Relaxed structures from a DFT study of a vacancy of Se beside a vacancy of Se in the same plane in free-standing monolayer GeSe (puckered)

They can include metastable forms and reference structures, such as a clean host or a free molecule. Learned potentials proposed many of the starting structures, and made any amorphous part.

A slab (Ge50Se48, charge +1, net moment 1 μB), relaxed in r2SCAN+rVV10:
98
Lattice="18.8253 0 0 0 23.1651 0 0 0 19" pbc="T T F"
Se 1.968 2.802 7.874
Ge 0.041 4.494 7.89
Se 17.008 2.74 7.991
Ge 15.15 4.535 7.966
Ge 0.036 9.196 7.982
Ge 11.313 9.153 8.008
Ge 15.115 9.215 7.977
Ge 3.768 13.833 8.045
Ge 0.016 13.876 8.009
Ge 11.234 13.87 8.037
Ge 15.038 13.893 7.998
Ge 3.816 4.523 8.082
Ge 11.388 4.677 8.123
Se 13.238 7.468 8.135
Se 16.983 7.477 8.128
Ge 3.779 9.166 8.051
Ge 7.517 9.158 8.077
Se 13.145 12.164 8.139
Se 16.938 12.173 8.121
Ge 7.487 13.824 8.056
Se 13.081 16.775 8.141
Ge 11.188 18.522 8.128
Ge 0.007 18.557 8.101
Ge 14.921 23.035 8.068
Se 13.218 2.88 8.18
Se 1.899 7.446 8.175
Se 9.406 7.402 8.184
Se 1.883 12.124 8.155
Se 5.628 12.083 8.198
Se 9.376 12.107 8.193
Se 16.95 16.839 8.193
Ge 14.986 18.514 8.152
Ge 3.709 18.625 8.157
Ge 7.403 18.607 8.187
Se 16.803 21.328 8.217
Ge 11.274 23.105 8.193
Ge 7.608 4.604 8.316
Se 5.654 7.425 8.26
Se 1.891 16.849 8.263
Se 5.546 16.877 8.31
Se 9.254 16.854 8.252
Se 13.07 21.314 8.328
Ge 7.648 0.147 8.39
Se 9.493 2.946 8.369
Se 9.344 21.432 8.43
Se 5.607 2.737 8.481
Se 5.44 21.998 8.668
Se 1.54 22.229 8.691
Ge 18.193 22.768 9.677
Ge 4.485 0.827 9.751
Ge 2.031 1.29 9.86
Ge 17.241 1.949 10.347
Se 0.045 5.029 10.355
Se 15.172 5.109 10.42
Se 15.081 9.83 10.429
Se 18.814 9.818 10.434
Se 15.108 0.563 10.491
Se 3.72 5.095 10.518
Se 3.741 9.778 10.5
Se 7.535 9.761 10.525
Se 11.316 9.762 10.456
Se 3.732 14.406 10.517
Se 7.457 14.425 10.518
Se 18.819 14.441 10.479
Se 11.224 14.463 10.493
Se 15.036 14.476 10.46
Se 11.439 0.617 10.623
Ge 13.305 2.364 10.647
Se 11.407 5.265 10.574
Ge 1.841 6.814 10.624
Ge 17.057 6.809 10.574
Ge 13.35 6.923 10.605
Ge 1.867 11.526 10.615
Ge 9.422 11.491 10.643
Ge 13.185 11.527 10.586
Ge 16.956 11.561 10.576
Ge 13.13 16.197 10.594
Ge 16.935 16.171 10.639
Se 14.93 18.893 10.638
Se 11.199 18.992 10.623
Se 18.82 19.13 10.585
Se 3.656 19.293 10.613
Se 7.584 5.225 10.709
Ge 5.581 6.874 10.723
Ge 9.494 6.985 10.674
Ge 5.631 11.487 10.657
Ge 1.874 16.142 10.704
Ge 5.583 16.139 10.742
Ge 9.326 16.16 10.692
Se 7.39 19.175 10.667
Ge 16.855 20.702 10.725
Ge 13.102 20.685 10.789
Se 7.834 0.688 10.863
Ge 9.68 2.427 10.857
Ge 9.38 20.78 10.865
Ge 5.573 20.915 11
Ge 1.717 20.951 10.957
Ge 5.944 2.271 11.126

A slab (Ge50Se48, charge +1, net moment 1 μB), relaxed in r2SCAN+rVV10:
98
Lattice="18.8253 0 0 0 23.1651 0 0 0 19" pbc="T T F"
Se 5.63 3.104 7.491
Ge 3.651 4.674 7.565
Ge 7.59 4.73 7.803
Ge 3.752 22.962 7.792
Se 9.374 2.873 7.928
Ge 11.343 4.542 7.93
Ge 7.402 22.961 7.887
Ge 15.158 4.498 8.013
Se 17.062 2.747 8.138
Se 13.23 2.786 8.084
Ge 0.096 4.503 8.06
Se 5.644 7.542 8.135
Ge 11.36 9.201 8.102
Ge 15.059 9.187 8.12
Ge 3.752 9.309 8.091
Ge 7.576 9.252 8.064
Ge 18.777 9.288 8.136
Ge 11.284 23.131 8.054
Se 13.205 7.42 8.217
Se 9.452 7.496 8.153
Se 16.956 7.48 8.22
Se 1.855 7.586 8.184
Ge 3.762 13.862 8.223
Ge 7.547 13.869 8.173
Ge 11.311 13.892 8.212
Ge 15.056 13.881 8.234
Ge 7.504 18.527 8.204
Ge 11.282 18.559 8.219
Se 5.542 21.192 8.156
Se 9.376 21.396 8.249
Ge 15.145 23.113 8.159
Se 2.031 2.802 8.293
Se 1.864 12.14 8.335
Se 5.663 12.136 8.306
Se 9.434 12.142 8.311
Ge 18.789 13.863 8.26
Ge 0.055 18.487 8.296
Ge 3.654 18.488 8.278
Ge 15.086 18.584 8.306
Se 13.21 21.427 8.323
Se 16.912 12.128 8.376
Se 13.18 12.156 8.351
Se 5.585 16.825 8.368
Se 9.404 16.819 8.378
Se 13.191 16.853 8.37
Se 17.196 21.522 8.413
Se 1.848 16.683 8.456
Se 16.964 16.833 8.454
Ge 4.917 1.567 9.28
Se 2.094 22.571 9.827
Se 3.809 5.157 10.086
Ge 18.46 22.934 10.061
Se 7.092 0.757 10.218
Se 7.508 5.095 10.296
Ge 9.201 2.397 10.381
Se 11.277 5.03 10.412
Se 11.172 0.681 10.459
Ge 17.209 2.066 10.529
Se 15.117 5.04 10.474
Se 0.043 5.136 10.483
Ge 5.715 6.873 10.541
Se 7.552 9.735 10.54
Se 15.112 0.633 10.582
Ge 13.141 2.362 10.562
Ge 3.01 2.692 10.636
Ge 13.198 6.745 10.645
Ge 9.417 6.796 10.58
Ge 1.905 6.863 10.589
Se 11.307 9.732 10.569
Se 15.041 9.721 10.592
Se 3.782 9.782 10.562
Se 18.82 9.762 10.614
Se 7.53 14.45 10.63
Ge 16.957 6.836 10.657
Ge 5.681 11.491 10.744
Ge 9.434 11.467 10.746
Se 3.785 14.388 10.696
Se 18.796 14.381 10.736
Se 11.298 14.48 10.669
Se 15.041 14.477 10.692
Se 3.77 19.064 10.746
Se 7.479 19.178 10.653
Se 11.248 19.196 10.673
Ge 5.585 20.89 10.666
Ge 9.356 20.922 10.732
Ge 1.883 11.499 10.775
Ge 13.179 11.464 10.785
Ge 16.908 11.464 10.812
Ge 5.642 16.155 10.824
Ge 9.402 16.192 10.822
Ge 13.172 16.228 10.82
Se 0.049 19.101 10.771
Se 15.02 19.144 10.758
Ge 13.147 20.915 10.798
Ge 1.877 16.082 10.902
Ge 16.946 16.155 10.902
Ge 17.035 20.811 10.867
Ge 1.941 20.62 11.509

A slab (Ge50Se48, charge +2), relaxed in HSE06:
98
Lattice="18.9911 0 0 0 23.0254 0 0 0 19" pbc="T T F"
Se 17.155 2.726 7.822
Ge 0.144 4.434 7.819
Ge 11.422 0.049 7.945
Ge 7.667 0.085 7.95
Ge 15.123 0.083 7.912
Ge 18.73 0.598 7.927
Ge 11.389 8.993 7.936
Ge 15.193 9.092 7.917
Ge 0.008 9.169 7.944
Ge 3.816 13.722 7.934
Ge 7.625 13.714 7.925
Ge 18.974 13.749 7.935
Ge 11.388 13.783 7.941
Ge 15.168 13.779 7.928
Ge 3.753 18.325 7.915
Ge 0.069 18.416 7.905
Se 5.594 21.463 7.92
Se 13.281 2.949 8.038
Ge 7.525 4.572 8.005
Ge 11.331 4.659 8.026
Ge 15.101 4.699 8.023
Ge 7.578 9.102 7.96
Ge 3.797 9.159 7.96
Ge 7.537 18.507 8.037
Ge 15.239 18.54 7.982
Ge 11.391 18.56 8.045
Se 17.154 21.577 8.024
Se 5.635 2.775 8.083
Se 9.459 2.872 8.062
Ge 3.725 4.489 8.083
Se 13.344 7.244 8.054
Se 9.459 7.309 8.105
Se 1.899 7.434 8.076
Se 5.674 7.393 8.117
Se 17.105 7.413 8.067
Se 1.894 12.023 8.065
Se 5.721 11.995 8.076
Se 9.536 12.006 8.089
Se 17.058 12.037 8.072
Se 13.268 12.057 8.108
Se 1.899 16.605 8.086
Se 5.697 16.712 8.141
Se 13.312 16.848 8.149
Se 17.132 16.773 8.121
Se 9.5 21.343 8.083
Se 13.285 21.32 8.09
Se 1.916 2.656 8.23
Se 9.441 16.846 8.177
Se 2.171 22.191 9.204
Ge 4.497 22.851 9.673
Ge 17.345 2.144 10.217
Ge 1.139 1.334 10.27
Se -0.001 5.059 10.268
Ge 5.559 20.622 10.286
Se 7.611 0.581 10.434
Se 11.428 0.641 10.406
Se 15.271 0.639 10.373
Se 11.415 9.603 10.377
Se 3.791 9.724 10.419
Se 7.612 9.691 10.415
Se 15.175 9.678 10.373
Se 18.976 9.737 10.403
Se 3.806 14.292 10.409
Se 7.619 14.319 10.388
Se 18.976 14.325 10.407
Se 11.391 14.448 10.397
Se 15.189 14.413 10.381
Se 3.789 18.94 10.429
Se 0.019 19.102 10.362
Se 15.298 19.184 10.435
Ge 5.604 2.127 10.475
Ge 9.529 2.377 10.523
Ge 13.349 2.391 10.509
Se 3.776 5.117 10.491
Se 7.524 5.054 10.472
Se 11.377 5.091 10.51
Se 15.246 5.053 10.479
Ge 1.851 6.83 10.526
Ge 17.161 6.82 10.52
Ge 5.707 11.434 10.545
Ge 9.533 11.376 10.541
Ge 17.06 11.441 10.53
Ge 1.891 11.462 10.536
Se 11.385 19.127 10.509
Se 7.499 19.205 10.541
Ge 17.157 20.944 10.479
Ge 9.437 6.809 10.589
Ge 13.324 6.804 10.555
Ge 5.658 6.853 10.59
Ge 13.276 11.384 10.551
Ge 1.897 16.005 10.552
Ge 5.706 15.995 10.6
Ge 9.466 16.103 10.603
Ge 17.105 16.1 10.576
Ge 13.308 16.16 10.582
Ge 9.555 20.927 10.563
Ge 13.336 20.856 10.569
Ge 1.916 20.511 11.181

A slab (Ge50Se48), relaxed in HSE06:
98
Lattice="18.9911 0 0 0 23.0254 0 0 0 19" pbc="T T F"
Ge 4.119 0.458 7.929
Se 5.72 2.82 7.889
Ge 3.736 4.505 7.904
Ge 7.707 4.613 8.007
Ge 11.435 9.122 8.027
Ge 0.011 9.171 8.046
Ge 3.802 9.181 8.005
Ge 7.613 9.16 7.988
Ge 7.595 13.794 8.022
Ge 11.395 13.766 8.031
Ge 7.673 23.004 8.025
Se 9.55 2.866 8.139
Ge 0.078 4.441 8.144
Ge 15.296 4.513 8.096
Ge 11.49 4.581 8.074
Se 1.908 7.449 8.136
Se 5.705 7.442 8.106
Se 9.506 7.395 8.122
Ge 15.237 9.132 8.052
Se 9.496 12.033 8.117
Se 5.685 12.073 8.129
Ge 3.79 13.816 8.057
Ge 15.202 13.781 8.08
Ge 18.987 13.807 8.103
Se 5.674 16.679 8.149
Ge 7.563 18.411 8.06
Ge 11.376 18.401 8.128
Ge 3.773 18.461 8.139
Se 1.987 2.706 8.249
Se 17.174 2.743 8.216
Se 13.355 2.822 8.24
Se 13.338 7.394 8.175
Se 17.137 7.406 8.19
Se 13.311 12.043 8.16
Se 1.894 12.075 8.168
Se 17.098 12.054 8.192
Se 9.47 16.685 8.186
Se 13.285 16.662 8.205
Ge 0.017 18.46 8.25
Se 9.531 21.261 8.246
Se 5.651 21.45 8.171
Ge 11.439 22.981 8.169
Se 1.867 16.701 8.287
Se 17.123 16.735 8.312
Ge 15.168 18.418 8.268
Ge 15.209 22.952 8.291
Se 13.308 21.232 8.391
Se 17.12 21.28 8.623
Se 1.684 22.262 8.821
Ge 18.53 22.699 10.104
Ge 2.672 1.2 10.178
Ge 5.413 2.071 10.235
Se 3.84 5.098 10.353
Se 7.603 9.731 10.437
Se 7.51 0.614 10.452
Se 0.06 5.112 10.547
Se 7.581 5.092 10.451
Se 11.415 5.141 10.527
Se 15.26 5.11 10.537
Ge 5.683 6.848 10.55
Se 0.025 9.741 10.501
Se 3.817 9.745 10.459
Se 11.396 9.708 10.47
Se 15.207 9.72 10.501
Se 11.36 14.31 10.485
Se 15.186 14.341 10.541
Se 3.81 14.359 10.517
Se 7.566 14.351 10.473
Se 3.774 19.032 10.523
Se 7.527 19.012 10.512
Se 11.371 0.622 10.596
Ge 17.361 1.989 10.596
Ge 9.446 2.351 10.61
Ge 1.96 6.838 10.58
Ge 9.485 6.847 10.587
Ge 13.356 6.851 10.637
Ge 13.299 11.441 10.609
Ge 1.921 11.477 10.614
Ge 5.711 11.476 10.577
Ge 9.498 11.462 10.567
Ge 17.107 11.458 10.639
Se 0.007 14.326 10.57
Ge 5.678 16.142 10.607
Ge 9.466 16.05 10.631
Se 11.314 18.913 10.605
Ge 5.587 20.721 10.636
Se 15.207 0.608 10.702
Ge 13.296 2.359 10.713
Ge 17.161 6.845 10.652
Ge 17.093 16.041 10.741
Ge 1.917 16.072 10.72
Ge 13.255 16.051 10.651
Se 15.037 18.764 10.748
Ge 9.438 20.682 10.696
Se 0.009 18.99 10.75
Ge 13.218 20.593 10.833
Ge 16.967 20.46 11.03
Ge 1.386 21.086 11.111

A slab (Ge50Se48, charge -1, net moment 1 μB), relaxed in r2SCAN+rVV10:
98
Lattice="18.8253 0 0 0 23.1651 0 0 0 19" pbc="T T F"
Se 5.642 2.975 7.835
Ge 7.733 22.945 7.842
Ge 3.573 4.463 7.922
Ge 7.521 4.695 7.962
Se 5.847 21.205 8.012
Se 1.787 2.633 8.078
Se 9.4 2.943 8.075
Ge 18.772 4.398 8.136
Ge 11.296 4.666 8.071
Ge 3.7 9.22 8.137
Ge 7.467 9.269 8.12
Ge 7.503 13.866 8.145
Ge 7.581 18.438 8.142
Ge 11.435 23.005 8.13
Ge 4.286 23.129 8.136
Ge 15.08 4.574 8.184
Se 5.59 7.508 8.218
Se 9.389 7.587 8.244
Ge 15.089 9.242 8.226
Ge 18.8 9.217 8.214
Ge 11.296 9.303 8.175
Ge 3.717 13.884 8.184
Ge 11.323 13.919 8.239
Ge 11.341 18.415 8.181
Ge 3.752 18.552 8.178
Se 9.572 21.253 8.205
Se 13.129 2.919 8.287
Se 1.836 7.49 8.296
Se 13.169 7.558 8.303
Se 5.59 12.159 8.28
Se 9.402 12.157 8.27
Ge 15.115 13.95 8.304
Ge 18.823 13.908 8.282
Se 9.428 16.687 8.281
Se 13.246 16.726 8.295
Se 5.621 16.795 8.255
Se 16.94 7.482 8.354
Se 1.852 12.154 8.354
Se 13.241 12.211 8.382
Se 16.956 12.18 8.432
Se 1.846 16.887 8.428
Ge 15.106 18.585 8.432
Ge 0.055 18.721 8.38
Ge 15.059 23.155 8.351
Se 16.863 2.78 8.459
Se 17.076 16.929 8.502
Se 13.284 21.297 8.482
Se 2.118 22.043 8.513
Se 17.184 21.841 8.728
Ge 1.866 0.93 10
Ge 5.199 1.723 9.993
Se 7.456 0.521 10.216
Se 3.73 4.988 10.39
Se 7.463 5.127 10.437
Ge 18.349 0.155 10.454
Se 11.176 0.595 10.518
Ge 9.273 2.304 10.502
Se 11.215 5.228 10.535
Ge 5.766 20.855 10.536
Se 0.017 5.054 10.571
Se 15.009 5.192 10.626
Ge 5.533 6.775 10.632
Se 3.75 9.795 10.594
Se 7.489 9.834 10.574
Se 11.276 9.868 10.631
Se 7.49 14.443 10.594
Se 3.765 14.486 10.636
Se 11.262 18.969 10.644
Se 7.567 19.061 10.592
Se 3.869 19.186 10.593
Ge 1.904 6.742 10.713
Ge 9.306 6.907 10.676
Ge 13.134 6.931 10.743
Se 0.006 9.797 10.675
Se 15.06 9.808 10.684
Ge 5.604 11.542 10.73
Ge 9.371 11.588 10.718
Se 0.053 14.481 10.736
Se 11.309 14.456 10.671
Ge 9.415 16.141 10.746
Ge 5.65 16.203 10.718
Ge 9.471 20.759 10.685
Se 14.847 0.652 10.762
Ge 13.001 2.371 10.751
Ge 16.983 6.812 10.789
Ge 1.886 11.52 10.797
Ge 13.188 11.566 10.817
Se 15.13 14.578 10.751
Ge 13.236 16.327 10.777
Se 0.226 19.415 10.828
Ge 16.874 2.151 10.93
Ge 16.956 11.522 10.862
Ge 1.912 16.216 10.861
Ge 17.029 16.264 10.925
Se 15.001 18.877 10.86
Ge 13.213 20.621 10.931
Ge 2.107 21.058 10.896
Ge 17.213 21.154 11.165

A slab (Ge50Se48, charge -1, net moment 1 μB), relaxed in r2SCAN+rVV10:
98
Lattice="18.8253 0 0 0 23.1651 0 0 0 19" pbc="T T F"
Ge 4.325 22.825 7.681
Se 5.57 3.033 8.112
Se 1.821 2.818 8.203
Ge 3.618 4.637 8.213
Se 5.872 20.954 8.208
Ge 7.601 22.854 8.182
Ge 7.5 4.68 8.34
Se 9.356 2.913 8.422
Ge 11.354 23.052 8.445
Ge 18.718 4.475 8.475
Ge 11.275 4.625 8.483
Se 5.677 16.705 8.547
Ge 7.637 18.355 8.459
Ge 3.76 18.484 8.501
Se 9.546 21.251 8.528
Ge 15.103 4.515 8.6
Se 5.609 7.546 8.649
Ge 11.306 9.245 8.641
Ge 3.717 9.263 8.575
Ge 7.499 9.276 8.576
Ge 3.738 13.913 8.61
Ge 7.551 13.901 8.607
Ge 11.37 18.426 8.557
Ge 0.065 18.659 8.647
Ge 15.089 0.034 8.656
Se 13.131 2.878 8.656
Se 1.849 7.531 8.722
Se 9.387 7.55 8.697
Ge 15.074 9.199 8.695
Ge 18.794 9.235 8.666
Se 5.629 12.195 8.734
Ge 15.111 13.849 8.695
Ge 11.367 13.861 8.672
Ge 18.8 13.874 8.686
Se 9.531 16.635 8.687
Se 1.815 16.795 8.721
Se 13.302 16.77 8.742
Ge 15.128 18.595 8.697
Se 13.257 21.374 8.734
Se 13.17 7.488 8.764
Se 16.947 7.472 8.796
Se 13.246 12.117 8.844
Se 1.862 12.165 8.787
Se 9.454 12.154 8.755
Se 2.173 22.202 8.813
Se 16.92 2.737 8.851
Se 16.951 12.105 8.862
Se 17.044 16.918 8.859
Se 17.204 21.829 8.963
Ge 4.922 1.196 9.678
Ge 1.976 1.2 10.1
Se 7.253 0.493 10.544
Ge 18.522 0.088 10.697
Se 3.729 4.972 10.712
Ge 5.619 20.726 10.732
Ge 9.142 2.242 10.829
Se 7.441 5.074 10.822
Se 11.123 0.576 10.854
Se 0.054 5.02 10.925
Se 7.562 19.025 10.896
Se 3.793 19.064 10.871
Se 11.195 5.126 10.959
Se 15.034 5.106 11.046
Ge 5.53 6.743 11.042
Se 3.768 9.826 11.033
Se 7.504 9.84 11.031
Se 7.526 14.504 11.036
Se 3.77 14.553 11.041
Ge 5.647 16.32 11.038
Se 11.301 19.05 10.998
Ge 9.412 20.766 11.004
Se 14.898 0.601 11.1
Ge 13.001 2.315 11.109
Ge 1.928 6.723 11.119
Ge 9.294 6.826 11.114
Se 0.023 9.792 11.126
Se 11.28 9.802 11.099
Se 0.025 14.486 11.126
Se 11.37 14.457 11.112
Se 15.133 14.522 11.131
Se 15.077 19.144 11.127
Se 0.157 19.407 11.08
Ge 13.131 6.824 11.189
Ge 17.001 6.751 11.211
Se 15.07 9.74 11.155
Ge 1.893 11.543 11.23
Ge 5.628 11.575 11.176
Ge 9.402 11.558 11.195
Ge 9.454 16.178 11.155
Ge 13.234 16.237 11.204
Ge 1.893 16.269 11.176
Ge 13.164 20.813 11.186
Ge 1.687 21.42 11.24
Ge 16.974 2.036 11.309
Ge 13.198 11.492 11.285
Ge 16.95 11.488 11.304
Ge 17.009 16.241 11.292
Ge 17.021 20.976 11.319

A slab (Ge50Se48, charge -1, net moment 1 μB), relaxed in r2SCAN+rVV10:
98
Lattice="18.8253 0 0 0 23.1651 0 0 0 19" pbc="T T F"
Ge 4.726 22.951 7.331
Se 5.589 3.269 8.01
Ge 7.384 22.906 8.237
Ge 3.635 4.852 8.284
Ge 7.594 4.785 8.374
Se 5.75 20.96 8.439
Se 2.009 2.916 8.476
Se 9.356 2.92 8.454
Ge 11.303 4.606 8.497
Ge 11.31 23.013 8.521
Se 13.175 2.865 8.644
Ge 0.032 4.541 8.56
Ge 15.123 4.547 8.578
Ge 7.593 18.387 8.597
Se 9.506 21.249 8.628
Se 17.001 2.792 8.674
Se 5.645 7.624 8.727
Ge 3.742 9.345 8.705
Ge 7.545 9.347 8.692
Se 5.648 16.711 8.747
Ge 3.721 18.48 8.732
Ge 15.075 23.103 8.741
Se 13.194 7.503 8.841
Se 1.858 7.621 8.811
Se 9.428 7.604 8.773
Ge 15.083 9.228 8.791
Ge 11.347 9.286 8.757
Ge 18.793 9.313 8.797
Ge 3.744 13.94 8.815
Ge 7.552 13.921 8.78
Ge 11.348 13.876 8.83
Ge 11.328 18.465 8.753
Se 16.97 7.513 8.864
Se 5.636 12.213 8.902
Se 9.447 12.157 8.896
Ge 15.101 13.886 8.885
Ge 18.8 13.901 8.892
Se 9.502 16.679 8.885
Se 13.236 16.743 8.933
Ge 15.075 18.525 8.904
Ge 0.053 18.596 8.873
Se 13.228 21.348 8.887
Se 13.241 12.149 8.986
Se 16.943 12.135 9.022
Se 1.865 12.187 8.961
Se 1.804 16.748 8.966
Se 17.016 16.873 9.067
Se 17.04 21.52 9.133
Ge 4.965 1.284 9.336
Se 1.807 22.715 9.412
Se 7.089 0.655 10.594
Ge 2.693 1.686 10.58
Ge 18.426 23.024 10.556
Se 3.8 5.105 10.791
Se 11.127 0.625 10.91
Ge 9.118 2.291 10.868
Se 7.48 5.118 10.863
Se 0.076 5.07 11.011
Se 11.233 5.092 10.977
Se 15.089 5.057 11.044
Se 7.526 19.084 11.024
Ge 5.548 20.755 10.98
Se 15.015 0.674 11.132
Ge 17.16 2.066 11.068
Ge 13.042 2.35 11.104
Ge 5.617 6.849 11.12
Se 3.759 19.059 11.096
Ge 9.358 20.849 11.088
Ge 1.94 6.804 11.201
Ge 9.358 6.828 11.175
Ge 13.177 6.769 11.245
Se 3.784 9.829 11.177
Se 7.532 9.834 11.161
Se 11.303 9.796 11.222
Se 7.519 14.504 11.211
Ge 5.64 16.335 11.236
Se 11.254 19.097 11.197
Ge 17.001 6.767 11.269
Se 15.07 9.733 11.261
Se 0.017 9.799 11.269
Ge 5.656 11.571 11.337
Ge 9.425 11.555 11.334
Se 11.324 14.428 11.278
Se 0.01 14.451 11.347
Se 3.781 14.536 11.257
Se 15.101 14.501 11.334
Ge 9.436 16.179 11.346
Se 14.954 19.019 11.346
Se 0.101 19.339 11.315
Ge 1.897 11.544 11.393
Ge 13.209 11.491 11.419
Ge 1.887 16.233 11.417
Ge 13.18 16.21 11.392
Ge 13.124 20.81 11.354
Ge 16.934 11.492 11.453
Ge 16.986 16.206 11.506
Ge 16.871 20.772 11.559
Ge 1.377 21.521 11.669

A slab (Ge50Se48, charge -1, net moment 1 μB), relaxed in HSE06:
98
Lattice="18.9911 0 0 0 23.0254 0 0 0 19" pbc="T T F"
Ge 7.806 22.781 7.841
Se 5.683 2.937 7.855
Ge 3.605 4.429 7.939
Ge 7.579 4.661 7.975
Se 5.914 21.021 7.972
Se 1.795 2.612 8.077
Se 9.477 2.912 8.07
Ge 18.928 4.375 8.144
Ge 11.394 4.632 8.084
Ge 3.731 9.168 8.138
Ge 7.536 9.216 8.124
Ge 7.566 13.764 8.143
Ge 7.65 18.299 8.144
Ge 11.548 22.848 8.144
Ge 4.338 22.932 8.137
Ge 15.204 4.557 8.195
Se 5.64 7.457 8.201
Se 9.471 7.526 8.229
Ge 11.39 9.247 8.178
Ge 15.212 9.19 8.229
Ge 18.961 9.164 8.215
Se 9.48 12.058 8.243
Ge 3.749 13.782 8.18
Ge 11.417 13.83 8.249
Se 5.673 16.656 8.239
Ge 11.436 18.28 8.191
Ge 3.795 18.412 8.177
Se 9.662 21.093 8.197
Se 13.245 2.887 8.28
Se 1.849 7.437 8.277
Se 17.081 7.431 8.334
Se 13.278 7.502 8.289
Se 1.863 12.057 8.331
Se 5.635 12.055 8.255
Ge 18.985 13.816 8.285
Ge 15.24 13.862 8.315
Se 9.51 16.546 8.264
Se 13.355 16.588 8.287
Se 13.355 12.121 8.365
Se 17.099 12.089 8.414
Se 1.865 16.747 8.407
Ge 0.058 18.577 8.371
Ge 15.209 23 8.357
Se 16.998 2.765 8.458
Se 17.224 16.795 8.496
Ge 15.225 18.445 8.457
Se 13.408 21.134 8.487
Se 2.16 21.857 8.483
Se 17.347 21.689 8.713
Ge 1.89 0.886 9.973
Ge 5.25 1.664 9.995
Se 7.524 0.483 10.218
Ge 18.515 0.142 10.422
Se 3.763 4.965 10.4
Se 7.53 5.096 10.446
Se 11.278 0.578 10.527
Ge 9.355 2.282 10.494
Se 11.311 5.181 10.546
Ge 5.825 20.698 10.502
Se 0.008 5.035 10.576
Se 15.135 5.16 10.636
Ge 5.584 6.75 10.618
Se 3.778 9.718 10.598
Se 7.555 9.76 10.578
Se 11.371 9.798 10.634
Se 7.55 14.316 10.597
Se 3.798 14.363 10.636
Se 7.636 18.911 10.595
Se 3.917 19.032 10.596
Ge 13.131 2.35 10.742
Ge 1.916 6.715 10.698
Ge 9.391 6.869 10.663
Ge 13.244 6.893 10.731
Se 0 9.722 10.678
Se 15.187 9.736 10.689
Ge 5.653 11.465 10.709
Ge 9.453 11.523 10.695
Se 11.395 14.329 10.683
Se 0.053 14.363 10.743
Ge 9.495 16.013 10.732
Ge 5.699 16.078 10.703
Se 11.351 18.811 10.658
Ge 9.554 20.612 10.676
Se 14.989 0.625 10.765
Ge 17.122 6.79 10.773
Ge 1.899 11.446 10.778
Ge 17.101 11.448 10.847
Ge 13.296 11.496 10.802
Se 15.261 14.465 10.766
Ge 1.931 16.095 10.844
Ge 13.356 16.223 10.776
Se 0.251 19.261 10.819
Ge 17.018 2.135 10.926
Ge 17.174 16.146 10.921
Se 15.105 18.692 10.891
Ge 13.324 20.457 10.935
Ge 2.133 20.899 10.876
Ge 17.398 21.007 11.159

A slab (Ge50Se48, charge -1, net moment 1 μB), relaxed in HSE06:
98
Lattice="18.9911 0 0 0 23.0254 0 0 0 19" pbc="T T F"
Ge 4.37 22.583 7.675
Se 1.816 2.849 8.146
Se 5.597 3.022 8.076
Ge 3.647 4.644 8.198
Ge 7.626 22.651 8.214
Ge 7.551 4.66 8.329
Se 5.91 20.737 8.318
Se 9.414 2.885 8.41
Ge 18.851 4.489 8.463
Ge 11.352 4.596 8.483
Ge 7.718 18.192 8.501
Ge 11.431 22.898 8.463
Se 13.228 2.85 8.638
Ge 15.205 4.509 8.596
Se 5.655 7.517 8.626
Ge 3.748 9.236 8.582
Ge 7.561 9.246 8.588
Ge 11.392 9.205 8.649
Se 5.738 16.539 8.575
Ge 3.814 18.324 8.591
Ge 11.476 18.293 8.598
Se 9.614 21.081 8.56
Ge 15.217 0.048 8.664
Se 13.269 7.44 8.736
Se 1.861 7.502 8.688
Se 9.456 7.508 8.674
Ge 15.19 9.156 8.699
Ge 18.95 9.2 8.668
Se 5.674 12.126 8.743
Ge 15.239 13.747 8.72
Ge 3.769 13.846 8.664
Ge 7.623 13.829 8.659
Ge 11.471 13.763 8.701
Ge 18.96 13.79 8.726
Se 9.637 16.481 8.708
Ge 0.053 18.522 8.666
Ge 15.254 18.461 8.724
Se 13.365 21.236 8.734
Se 17.041 2.741 8.834
Se 17.086 7.431 8.76
Se 13.366 12.011 8.841
Se 1.876 12.086 8.796
Se 9.542 12.063 8.751
Se 13.421 16.637 8.769
Se 1.82 16.658 8.755
Se 2.182 22.047 8.781
Se 17.097 12.007 8.859
Se 17.187 16.785 8.892
Se 17.351 21.702 8.957
Ge 4.962 1.182 9.628
Ge 1.982 1.21 10.014
Se 7.27 0.487 10.547
Ge 18.681 0.132 10.623
Se 3.749 4.962 10.697
Ge 9.196 2.235 10.818
Se 7.492 5.044 10.809
Ge 5.697 20.494 10.849
Se 11.203 0.57 10.867
Se 0.04 5.012 10.912
Se 7.667 18.819 10.95
Se 11.276 5.086 10.955
Se 15.147 5.085 11.041
Ge 5.569 6.721 11.018
Se 3.798 9.756 11.047
Se 7.567 9.777 11.047
Se 3.868 18.819 10.979
Se 11.415 18.911 11.039
Ge 9.502 20.603 11.034
Se 15.028 0.598 11.106
Ge 13.103 2.312 11.091
Ge 1.934 6.712 11.087
Ge 9.361 6.792 11.089
Se 0.017 9.709 11.136
Se 11.371 9.72 11.112
Se 11.486 14.322 11.148
Se 3.795 14.449 11.104
Se 7.608 14.376 11.093
Ge 5.693 16.22 11.074
Se 15.207 19.024 11.149
Se 0.152 19.298 11.09
Ge 17.133 6.737 11.179
Ge 13.228 6.798 11.163
Se 15.195 9.647 11.166
Ge 1.901 11.466 11.235
Ge 5.675 11.51 11.183
Ge 9.484 11.492 11.193
Se 0.012 14.359 11.173
Se 15.263 14.39 11.164
Ge 9.551 16.043 11.18
Ge 13.354 16.107 11.231
Ge 1.897 16.153 11.212
Ge 13.284 20.696 11.188
Ge 1.62 21.36 11.237
Ge 17.101 2.051 11.292
Ge 13.307 11.402 11.283
Ge 17.091 11.4 11.301
Ge 17.147 16.11 11.325
Ge 17.159 20.85 11.316
